Relaxed structures from a DFT study of these cases:
- a (101) superlattice of rutile TiO2 and GeO2; 2 and 1 cation planes in turn, stress-free
- rutile GeO2; stress-free

They can include metastable forms, forms that only their symmetry keeps from distorting, and reference structures, such as a clean host or a free molecule. Many lattices were held, and may come from another functional. Learned potentials proposed many of the starting structures, and made any amorphous part.

A crystal, started in the rutile structure (GeTi2O6), relaxed in PBEsol with the lattice free:
{"group": "P2_1/c", "cell": {"a": 7.437, "b": 4.526, "c": 5.4, "beta": 94.68}, "sites": [["Ge", "2c", 0, 0, 0.5], ["O", "4e", 0.0977, 0.2038, 0.7927], ["O", "4e", 0.2251, 0.6886, 0.0366], ["O", "4e", 0.4382, 0.1932, 0.1355], ["Ti", "4e", 0.3271, 0.0014, 0.8611]]}

A crystal, started in the rutile structure (GeTi2O6), relaxed in r2SCAN+rVV10 with the lattice free:
{"group": "P2_1/c", "cell": {"a": 7.431, "b": 4.516, "c": 5.387, "beta": 94.48}, "sites": [["Ge", "2c", 0, 0, 0.5], ["O", "4e", 0.0967, 0.2043, 0.7925], ["O", "4e", 0.2247, 0.6881, 0.0346], ["O", "4e", 0.4371, 0.1935, 0.1349], ["Ti", "4e", 0.3271, 0.0018, 0.8573]]}

A crystal, started in the rutile structure (GeTi2O6), relaxed in LDA with the lattice free:
{"group": "P2_1/c", "cell": {"a": 7.383, "b": 4.484, "c": 5.349, "beta": 94.55}, "sites": [["Ge", "2c", 0, 0, 0.5], ["O", "4e", 0.0972, 0.2042, 0.7932], ["O", "4e", 0.2254, 0.6886, 0.0365], ["O", "4e", 0.4383, 0.1945, 0.1358], ["Ti", "4e", 0.3277, 0.0019, 0.8586]]}
